Relaxed structures: Fm-3m Au(100) on P4/n SrBr2(001)

16 cells of Au(100) on 1 of SrBr2(001), with [01-1] along [100]; the film is strained by −0.3% and −0.3% in the plane and +0.4% along its normal. The learned potential PET-MAD placed the film on the substrate, for up to three pairs of terminations. DFT then relaxed up to 6 Å on each side of the interface, with the rest of the substrate held and the rest of the film rigid, and the same atoms of each slab alone.

The interface (96 Au, 60 Br and 30 Sr atoms), relaxed in r2SCAN+rVV10:
186
Lattice="11.5981 0 0 0 11.5981 0 0 0 48" pbc="T T F"
Br 5.801 5.802 7.443
Br 10.686 3.169 8.692
Br 2.405 4.818 8.663
Br 9.191 6.784 8.657
Br 0.916 8.433 8.697
Sr 7.628 4.191 9.278
Sr 3.972 7.41 9.279
Sr 1.851 1.99 9.622
Sr 9.742 9.612 9.628
Sr 0 5.803 10.226
Br 8.168 1.005 10.299
Br 3.433 10.596 10.297
Br 4.79 2.443 10.359
Br 6.806 9.158 10.36
Br 0.001 -0.001 10.987
Br 5.799 5.8 11.131
Br 9.154 4.769 11.962
Br 2.442 6.83 11.964
Sr 5.798 0.004 12.09
Br 0.994 3.408 12.118
Br 10.605 8.193 12.121
Sr 9.836 1.864 12.856
Sr 3.95 4.086 12.909
Sr 7.644 7.516 12.911
Sr 1.763 9.741 12.857
Br 3.352 1.089 13.748
Br 6.888 2.447 13.748
Br 4.71 9.151 13.748
Br 8.246 10.509 13.748
Br 0 0 14.651
Br 5.799 5.799 14.651
Br 10.509 3.352 15.554
Br 2.447 4.71 15.554
Br 9.151 6.888 15.554
Br 1.089 8.246 15.554
Sr 1.881 1.719 16.433
Sr 7.518 3.919 16.433
Sr 4.08 7.68 16.433
Sr 9.717 9.879 16.433
Sr 0 5.799 17.19
Br 8.212 1.022 17.438
Br 4.777 2.413 17.438
Br 6.821 9.185 17.438
Br 3.386 10.576 17.438
Br 0 0 18.194
Br 5.799 5.799 18.194
Br 1.022 3.386 18.95
Br 9.185 4.777 18.95
Br 2.413 6.821 18.95
Br 10.576 8.212 18.95
Sr 5.799 0 19.198
Sr 9.879 1.881 19.955
Sr 3.919 4.08 19.955
Sr 7.68 7.518 19.955
Sr 1.719 9.717 19.955
Br 3.352 1.089 20.834
Br 6.888 2.447 20.834
Br 4.71 9.151 20.834
Br 8.246 10.509 20.834
Br 0 0 21.736
Br 5.799 5.799 21.736
Br 10.509 3.352 22.639
Br 2.447 4.71 22.639
Br 9.151 6.888 22.639
Br 1.089 8.246 22.639
Sr 1.854 1.734 23.485
Sr 7.49 3.975 23.547
Sr 9.746 9.858 23.482
Sr 4.105 7.614 23.553
Br 8.226 1.059 24.322
Sr 0 5.798 24.25
Br 3.366 10.523 24.335
Br 4.721 2.502 24.413
Br 6.876 9.083 24.414
Br -0.001 11.595 25.174
Br 5.796 5.784 25.552
Sr 5.792 11.59 25.922
Br 9.229 4.852 26.048
Br 2.364 6.729 26.043
Br 0.988 3.352 26.071
Br 10.606 8.237 26.073
Sr 9.755 1.936 26.927
Sr 1.842 9.638 26.949
Sr 3.833 3.972 27.148
Sr 7.759 7.597 27.131
Br 6.726 2.607 27.505
Br 4.874 8.949 27.511
Br 3.392 0.835 27.589
Br 8.202 10.748 27.576
Br 0.012 11.595 28.392
Au 1.472 5.532 30.132
Au 4.357 5.488 30.123
Au 10.156 5.511 30.147
Au 7.257 5.575 30.139
Au 7.301 2.674 30.209
Au 10.174 2.702 30.238
Au 1.44 8.336 30.173
Au 10.161 8.319 30.223
Au 4.328 8.355 30.193
Au 1.452 2.731 30.274
Au 4.315 2.686 30.284
Au 7.312 8.362 30.281
Au 4.424 11.343 30.279
Au 7.197 11.293 30.258
Au 1.661 11.193 30.41
Au 9.981 11.249 30.425
Au 0.022 1.167 32.264
Au 2.915 1.201 32.311
Au 5.826 1.197 32.261
Au 8.69 1.219 32.293
Au 2.912 4.113 32.304
Au 5.829 4.096 32.257
Au 8.685 4.091 32.261
Au 11.596 4.098 32.288
Au 0.028 6.937 32.268
Au 2.921 6.949 32.25
Au 5.783 6.95 32.26
Au 8.722 6.923 32.302
Au 0.009 9.818 32.296
Au 2.959 9.798 32.321
Au 5.811 9.841 32.263
Au 8.689 9.822 32.348
Au 1.455 2.62 34.34
Au 4.369 2.616 34.328
Au 7.259 2.617 34.338
Au 10.161 2.619 34.336
Au 1.47 5.524 34.332
Au 4.367 5.509 34.339
Au 7.248 5.521 34.337
Au 10.154 5.497 34.336
Au 1.462 8.402 34.345
Au 4.367 8.414 34.34
Au 7.253 8.41 34.335
Au 10.166 8.396 34.35
Au 1.466 11.304 34.328
Au 4.373 11.323 34.343
Au 7.25 11.317 34.347
Au 10.16 11.326 34.328
Au 0.011 1.163 36.386
Au 2.911 1.163 36.386
Au 5.811 1.163 36.386
Au 8.71 1.163 36.386
Au 0.011 4.063 36.386
Au 2.911 4.063 36.386
Au 5.811 4.063 36.386
Au 8.71 4.063 36.386
Au 0.011 6.962 36.386
Au 2.911 6.962 36.386
Au 5.811 6.962 36.386
Au 8.71 6.962 36.386
Au 0.011 9.862 36.386
Au 2.911 9.862 36.386
Au 5.811 9.862 36.386
Au 8.71 9.862 36.386
Au 1.455 2.602 38.464
Au 4.355 2.602 38.464
Au 7.254 2.602 38.464
Au 10.154 2.602 38.464
Au 1.455 5.502 38.464
Au 4.355 5.502 38.464
Au 7.254 5.502 38.464
Au 10.154 5.502 38.464
Au 1.455 8.401 38.464
Au 4.355 8.401 38.464
Au 7.254 8.401 38.464
Au 10.154 8.401 38.464
Au 1.455 11.301 38.464
Au 4.355 11.301 38.464
Au 7.254 11.301 38.464
Au 10.154 11.301 38.464
Au 0.007 1.154 40.513
Au 2.907 1.154 40.513
Au 5.806 1.154 40.513
Au 8.706 1.154 40.513
Au 0.007 4.053 40.513
Au 2.907 4.053 40.513
Au 5.806 4.053 40.513
Au 8.706 4.053 40.513
Au 0.007 6.953 40.513
Au 2.907 6.953 40.513
Au 5.806 6.953 40.513
Au 8.706 6.953 40.513
Au 0.007 9.852 40.513
Au 2.907 9.852 40.513
Au 5.806 9.852 40.513
Au 8.706 9.852 40.513

The slab of P4/n SrBr2(001) alone (60 Br and 30 Sr atoms), relaxed in r2SCAN+rVV10:
90
Lattice="11.5981 0 0 0 11.5981 0 0 0 34.56" pbc="T T F"
Br 5.801 5.802 6.53
Br 9.191 6.784 7.745
Br 10.686 3.169 7.78
Br 2.405 4.818 7.75
Br 0.916 8.433 7.784
Sr 7.628 4.191 8.366
Sr 3.972 7.41 8.367
Sr 1.851 1.99 8.71
Sr 9.742 9.612 8.716
Sr 0 5.803 9.314
Br 8.168 1.005 9.387
Br 4.79 2.443 9.447
Br 6.806 9.158 9.448
Br 3.433 10.596 9.384
Br 0.001 -0.001 10.075
Br 5.799 5.8 10.218
Br 9.154 4.769 11.05
Br 2.442 6.83 11.052
Sr 5.798 0.004 11.178
Br 0.994 3.408 11.205
Br 10.605 8.193 11.208
Sr 9.836 1.864 11.944
Sr 1.763 9.741 11.944
Sr 3.95 4.086 11.997
Sr 7.644 7.516 11.999
Br 3.352 1.089 12.836
Br 6.888 2.447 12.836
Br 4.71 9.151 12.836
Br 8.246 10.509 12.836
Br 0 0 13.739
Br 5.799 5.799 13.739
Br 10.509 3.352 14.642
Br 2.447 4.71 14.642
Br 9.151 6.888 14.642
Br 1.089 8.246 14.642
Sr 1.881 1.719 15.521
Sr 7.518 3.919 15.521
Sr 4.08 7.68 15.521
Sr 9.717 9.879 15.521
Sr 0 5.799 16.278
Br 8.212 1.022 16.526
Br 4.777 2.413 16.526
Br 6.821 9.185 16.526
Br 3.386 10.576 16.526
Br 0 0 17.281
Br 5.799 5.799 17.281
Br 1.022 3.386 18.037
Br 9.185 4.777 18.037
Br 2.413 6.821 18.037
Br 10.576 8.212 18.037
Sr 5.799 0 18.285
Sr 9.879 1.881 19.042
Sr 3.919 4.08 19.042
Sr 7.68 7.518 19.042
Sr 1.719 9.717 19.042
Br 3.352 1.089 19.921
Br 6.888 2.447 19.921
Br 4.71 9.151 19.921
Br 8.246 10.509 19.921
Br 0 0 20.824
Br 5.799 5.799 20.824
Br 10.509 3.352 21.727
Br 2.447 4.71 21.727
Br 9.151 6.888 21.727
Br 1.089 8.246 21.727
Sr 1.843 1.718 22.567
Sr 7.562 3.943 22.62
Sr 4.038 7.66 22.624
Sr 9.747 9.887 22.568
Br 4.804 2.393 23.359
Sr 11.597 5.804 23.387
Br 6.793 9.204 23.363
Br 8.239 1.026 23.515
Br 3.353 10.57 23.513
Br 11.595 0.003 24.345
Br 5.795 5.8 24.497
Br 1.016 3.363 25.114
Br 10.577 8.243 25.122
Br 9.23 4.783 25.175
Br 2.358 6.823 25.177
Sr 5.793 11.596 25.254
Sr 3.954 3.796 25.861
Sr 7.641 7.792 25.87
Sr 9.765 1.611 26.202
Sr 1.819 9.977 26.194
Br 3.386 0.974 26.821
Br 6.715 2.63 26.785
Br 4.886 8.965 26.787
Br 8.2 10.621 26.824
Br 11.59 11.592 28.03

The strained slab of Fm-3m Au(100) alone (96 Au atoms), relaxed in r2SCAN+rVV10:
96
Lattice="11.5981 0 0 0 11.5981 0 0 0 24" pbc="T T F"
Au 1.464 2.605 6.927
Au 4.364 2.605 6.928
Au 7.263 2.605 6.928
Au 10.163 2.605 6.928
Au 1.465 5.504 6.928
Au 4.365 5.504 6.927
Au 7.264 5.503 6.928
Au 10.164 5.503 6.928
Au 1.465 8.404 6.928
Au 4.364 8.404 6.928
Au 7.264 8.403 6.928
Au 10.164 8.403 6.928
Au 1.464 11.304 6.928
Au 4.364 11.303 6.928
Au 7.264 11.303 6.928
Au 10.163 11.303 6.928
Au 0.013 1.156 8.945
Au 2.913 1.155 8.944
Au 5.812 1.156 8.945
Au 8.712 1.155 8.944
Au 0.014 4.055 8.945
Au 2.913 4.055 8.945
Au 5.812 4.055 8.946
Au 8.712 4.055 8.945
Au 0.014 6.954 8.944
Au 2.913 6.954 8.944
Au 5.813 6.954 8.944
Au 8.712 6.954 8.945
Au 0.014 9.854 8.945
Au 2.913 9.854 8.944
Au 5.813 9.854 8.944
Au 8.713 9.854 8.945
Au 1.461 2.607 10.996
Au 4.36 2.607 10.997
Au 7.26 2.606 10.997
Au 10.16 2.607 10.997
Au 1.461 5.506 10.996
Au 4.361 5.507 10.997
Au 7.26 5.506 10.997
Au 10.16 5.507 10.997
Au 1.461 8.406 10.996
Au 4.361 8.406 10.996
Au 7.26 8.406 10.996
Au 10.16 8.406 10.996
Au 1.461 11.305 10.996
Au 4.361 11.305 10.996
Au 7.26 11.305 10.996
Au 10.16 11.306 10.996
Au 0.009 1.157 13.037
Au 2.909 1.157 13.037
Au 5.808 1.157 13.037
Au 8.708 1.157 13.037
Au 0.009 4.056 13.037
Au 2.909 4.056 13.037
Au 5.808 4.056 13.037
Au 8.708 4.056 13.037
Au 0.009 6.956 13.037
Au 2.909 6.956 13.037
Au 5.808 6.956 13.037
Au 8.708 6.956 13.037
Au 0.009 9.856 13.037
Au 2.909 9.856 13.037
Au 5.808 9.856 13.037
Au 8.708 9.856 13.037
Au 1.453 2.596 15.115
Au 4.352 2.596 15.115
Au 7.252 2.596 15.115
Au 10.151 2.596 15.115
Au 1.453 5.495 15.115
Au 4.352 5.495 15.115
Au 7.252 5.495 15.115
Au 10.151 5.495 15.115
Au 1.453 8.395 15.115
Au 4.352 8.395 15.115
Au 7.252 8.395 15.115
Au 10.151 8.395 15.115
Au 1.453 11.294 15.115
Au 4.352 11.294 15.115
Au 7.252 11.294 15.115
Au 10.151 11.294 15.115
Au 0.005 1.147 17.163
Au 2.904 1.147 17.163
Au 5.804 1.147 17.163
Au 8.703 1.147 17.163
Au 0.005 4.047 17.163
Au 2.904 4.047 17.163
Au 5.804 4.047 17.163
Au 8.703 4.047 17.163
Au 0.005 6.947 17.163
Au 2.904 6.947 17.163
Au 5.804 6.947 17.163
Au 8.703 6.947 17.163
Au 0.005 9.846 17.163
Au 2.904 9.846 17.163
Au 5.804 9.846 17.163
Au 8.703 9.846 17.163
